Relaxed structures: P2/c YTaO4(010) on Fd-3m C(110)

2 cells of YTaO4(010) on 6 of C(110), with [101] along [001]; the film is strained by +3.4% and −3.2% in the plane and +0.1% along its normal. The learned potential PET-MAD placed the film on the substrate, for up to three pairs of terminations. DFT then relaxed up to 6 Å on each side of the interface, with the rest of the substrate held and the rest of the film rigid, and the same atoms of each slab alone.

The interface (132 C, 12 H, 64 O, 16 Ta and 16 Y atoms), relaxed in r2SCAN+rVV10:
240
Lattice="0 7.1176 0 -7.5494 0 0 0 0 50.4" pbc="T T F"
H -5.034 1.197 7.462
H -2.518 1.197 7.462
H -0.001 1.197 7.462
H -6.292 3.25 7.462
H -3.775 3.25 7.462
H -1.259 3.25 7.462
H -5.034 4.755 7.462
H -2.518 4.755 7.462
H -0.001 4.755 7.462
H -6.292 6.809 7.462
H -3.775 6.809 7.462
H -1.259 6.809 7.462
C -5.033 1.797 8.373
C -2.517 1.797 8.373
C 0 1.797 8.373
C -6.291 2.65 8.373
C -3.775 2.65 8.373
C -1.258 2.65 8.373
C -5.033 5.356 8.373
C -2.517 5.356 8.373
C 0 5.356 8.373
C -6.291 6.209 8.373
C -3.775 6.209 8.373
C -1.258 6.209 8.373
C -6.292 0.003 9.601
C -3.775 0.003 9.601
C -1.259 0.003 9.601
C -5.033 0.886 9.602
C -2.517 0.886 9.602
C 0 0.886 9.602
C -6.292 3.561 9.601
C -3.775 3.561 9.601
C -1.259 3.561 9.601
C -5.033 4.444 9.602
C -2.517 4.444 9.602
C 0 4.444 9.602
C -5.033 1.778 10.858
C -2.516 1.778 10.858
C 0 1.778 10.858
C -6.292 2.669 10.857
C -3.775 2.669 10.857
C -1.259 2.669 10.857
C -5.033 5.337 10.858
C -2.516 5.337 10.858
C 0 5.337 10.858
C -6.292 6.228 10.857
C -3.775 6.228 10.857
C -1.259 6.228 10.857
C -6.291 0 12.112
C -3.775 0 12.112
C -1.258 0 12.112
C -5.033 0.89 12.112
C -2.517 0.89 12.112
C 0 0.89 12.112
C -6.291 3.559 12.112
C -3.775 3.559 12.112
C -1.258 3.559 12.112
C -5.033 4.449 12.112
C -2.517 4.449 12.112
C 0 4.449 12.112
C -5.033 1.779 13.37
C -2.517 1.779 13.37
C 0 1.779 13.37
C -6.291 2.669 13.37
C -3.775 2.669 13.37
C -1.258 2.669 13.37
C -5.033 5.338 13.37
C -2.517 5.338 13.37
C 0 5.338 13.37
C -6.291 6.228 13.37
C -3.775 6.228 13.37
C -1.258 6.228 13.37
C -6.291 0 14.628
C -3.775 0 14.628
C -1.258 0 14.628
C -5.033 0.89 14.628
C -2.517 0.89 14.628
C 0 0.89 14.628
C -6.291 3.559 14.628
C -3.775 3.559 14.628
C -1.258 3.559 14.628
C -5.033 4.449 14.628
C -2.517 4.449 14.628
C 0 4.449 14.628
C -5.033 1.779 15.887
C -2.517 1.779 15.887
C 0 1.779 15.887
C -6.291 2.669 15.887
C -3.775 2.669 15.887
C -1.258 2.669 15.887
C -5.033 5.338 15.887
C -2.517 5.338 15.887
C 0 5.338 15.887
C -6.291 6.228 15.887
C -3.775 6.228 15.887
C -1.258 6.228 15.887
C -6.291 0 17.145
C -3.775 0 17.145
C -1.258 0 17.145
C -5.033 0.89 17.145
C -2.517 0.89 17.145
C 0 0.89 17.145
C -6.291 3.559 17.145
C -3.775 3.559 17.145
C -1.258 3.559 17.145
C -5.033 4.449 17.145
C -2.517 4.449 17.145
C 0 4.449 17.145
C -5.033 1.774 18.407
C -2.522 1.776 18.405
C -0.004 1.802 18.395
C -6.29 2.675 18.402
C -3.776 2.666 18.403
C -1.263 2.674 18.4
C -5.029 5.337 18.401
C -2.521 5.339 18.407
C -0.003 5.357 18.396
C -6.293 6.228 18.401
C -3.777 6.228 18.402
C -1.261 6.235 18.403
C -6.291 0.033 19.668
C -1.268 0.027 19.663
C -5.029 0.868 19.675
C -2.536 0.866 19.667
C -0.001 0.866 19.685
C -3.766 3.538 19.685
C -6.285 3.581 19.663
C -1.262 3.591 19.67
C -5.018 4.422 19.661
C -2.523 4.428 19.673
C -0.001 4.423 19.686
C -3.785 7.095 19.685
C -0.005 1.931 20.719
C -0.001 5.492 20.716
C -1.234 2.612 20.817
C -6.32 6.168 20.814
C -5.035 1.811 20.858
C -2.515 1.789 20.862
C -6.29 2.662 20.87
C -3.778 2.654 20.93
C -5.041 5.346 20.854
C -2.515 5.372 20.862
C -3.78 6.206 20.928
C -1.263 6.228 20.873
O -2.371 1.121 22.158
O -5.184 1.266 22.183
O -5.173 4.682 22.154
O -2.358 4.829 22.193
Ta -5.531 3.039 23.048
Ta -1.965 6.6 23.055
Y -1.899 3.006 23.173
Y -5.597 6.571 23.173
O -7.319 2.982 23.84
O -0.183 6.619 23.824
O -3.883 3.012 24.127
O -3.617 6.53 24.137
O -5.531 1.237 24.706
O -1.973 1.189 24.688
O -5.763 4.744 24.654
O -1.72 4.814 24.663
Ta -7.521 4.753 25.443
Ta -3.755 1.206 25.496
Y -7.526 1.2 25.746
Y -3.746 4.77 25.788
O -0.287 3.307 26.566
O -7.204 6.214 26.555
O -3.403 2.642 26.658
O -4.087 6.892 26.668
O -1.54 0.862 27.497
O -5.957 1.546 27.498
O -5.315 4.42 27.497
O -2.183 5.105 27.498
Y -1.863 2.984 28.339
Y -5.638 6.542 28.339
Ta -5.638 2.984 28.661
Ta -1.863 6.543 28.661
O -3.857 2.937 29.447
O -0.082 6.496 29.447
O -7.419 3.032 29.45
O -3.644 6.591 29.45
O -1.968 1.159 30.102
O -5.532 1.252 30.106
O -5.742 4.718 30.102
O -1.757 4.81 30.106
Ta -3.749 1.202 30.891
Ta -7.524 4.761 30.891
Y -7.526 1.203 31.214
Y -3.751 4.762 31.214
O -3.425 2.642 32.052
O -0.293 3.326 32.058
O -7.2 6.2 32.052
O -4.068 6.885 32.058
O -1.54 0.862 32.933
O -5.957 1.546 32.934
O -5.315 4.42 32.933
O -2.183 5.105 32.934
Y -1.863 2.984 33.775
Y -5.638 6.542 33.775
Ta -5.638 2.984 34.097
Ta -1.863 6.543 34.097
O -3.857 2.937 34.883
O -7.419 3.032 34.887
O -0.082 6.496 34.883
O -3.644 6.591 34.887
O -1.968 1.159 35.538
O -5.532 1.252 35.542
O -5.742 4.718 35.538
O -1.757 4.81 35.542
Ta -3.749 1.202 36.327
Ta -7.524 4.761 36.327
Y -7.526 1.203 36.65
Y -3.751 4.762 36.65
O -3.425 2.642 37.488
O -0.293 3.326 37.494
O -7.2 6.2 37.488
O -4.068 6.885 37.494
O -1.544 0.877 38.385
O -5.955 1.531 38.383
O -5.318 4.436 38.385
O -2.18 5.09 38.383
Y -1.865 2.984 39.233
Y -5.64 6.543 39.233
Ta -5.642 2.984 39.51
Ta -1.867 6.543 39.51
O -3.877 2.94 40.282
O -7.405 3.027 40.286
O -0.103 6.498 40.282
O -3.631 6.586 40.286
O -5.558 1.181 41.062
O -1.95 1.227 41.063
O -1.783 4.74 41.062
O -5.724 4.786 41.063
Ta -3.753 1.205 41.845
Ta -7.528 4.764 41.845
Y -7.529 1.205 42.019
Y -3.754 4.764 42.019
O -3.743 2.697 42.927
O -7.537 3.272 42.928
O -7.518 6.256 42.927
O -3.762 6.831 42.928

The strained slab of P2/c YTaO4(010) alone (64 O, 16 Ta and 16 Y atoms), relaxed in r2SCAN+rVV10:
96
Lattice="0 7.1176 0 -7.5494 0 0 0 0 34.56" pbc="T T F"
O -1.844 0.932 6.854
O -5.643 1.514 6.855
O -5.619 4.491 6.854
O -1.868 5.073 6.855
Y -1.856 3.002 7.74
Y -5.63 6.561 7.74
Ta -5.63 3.003 7.94
Ta -1.856 6.562 7.94
O -7.443 2.987 8.713
O -3.817 3.018 8.712
O -3.669 6.546 8.713
O -0.043 6.577 8.712
O -1.974 1.169 9.491
O -5.512 1.278 9.492
O -5.749 4.727 9.491
O -1.738 4.836 9.492
Ta -3.743 1.222 10.259
Ta -7.518 4.781 10.259
Y -7.518 1.223 10.542
Y -3.743 4.782 10.542
O -3.427 2.674 11.389
O -0.283 3.33 11.39
O -7.202 6.233 11.389
O -4.058 6.889 11.39
O -1.534 0.88 12.283
O -5.951 1.565 12.284
O -5.309 4.439 12.283
O -2.176 5.124 12.284
Y -1.857 3.002 13.125
Y -5.631 6.561 13.125
Ta -5.631 3.002 13.447
Ta -1.856 6.561 13.447
O -3.851 2.956 14.233
O -7.413 3.05 14.236
O -0.076 6.514 14.233
O -3.638 6.609 14.236
O -1.961 1.177 14.888
O -5.525 1.27 14.892
O -5.736 4.736 14.888
O -1.75 4.829 14.892
Ta -3.742 1.221 15.677
Ta -7.517 4.78 15.677
Y -7.519 1.222 15.999
Y -3.745 4.78 15.999
O -3.419 2.66 16.838
O -0.286 3.345 16.843
O -7.193 6.219 16.838
O -4.061 6.903 16.843
O -1.534 0.88 17.719
O -5.951 1.565 17.72
O -5.309 4.439 17.719
O -2.176 5.124 17.72
Y -1.857 3.002 18.561
Y -5.631 6.561 18.561
Ta -5.631 3.002 18.883
Ta -1.856 6.561 18.883
O -3.851 2.956 19.669
O -7.413 3.05 19.672
O -0.076 6.514 19.669
O -3.638 6.609 19.672
O -1.961 1.177 20.324
O -5.525 1.27 20.328
O -5.736 4.736 20.324
O -1.75 4.829 20.328
Ta -3.742 1.221 21.113
Ta -7.517 4.78 21.113
Y -7.519 1.222 21.436
Y -3.745 4.78 21.436
O -3.419 2.66 22.274
O -0.286 3.345 22.28
O -7.193 6.219 22.274
O -4.061 6.903 22.28
O -1.537 0.895 23.171
O -5.948 1.549 23.169
O -5.312 4.454 23.171
O -2.173 5.108 23.169
Y -1.858 3.003 24.018
Y -5.633 6.561 24.018
Ta -5.635 3.002 24.296
Ta -1.861 6.561 24.296
O -7.399 3.046 25.071
O -3.871 2.958 25.068
O -0.096 6.517 25.068
O -3.624 6.605 25.071
O -5.551 1.2 25.848
O -1.943 1.246 25.848
O -5.718 4.804 25.848
O -1.777 4.759 25.848
Ta -3.747 1.224 26.63
Ta -7.521 4.782 26.63
Y -7.522 1.224 26.805
Y -3.747 4.782 26.805
O -3.737 2.716 27.713
O -7.531 3.29 27.714
O -7.511 6.274 27.713
O -3.756 6.849 27.714
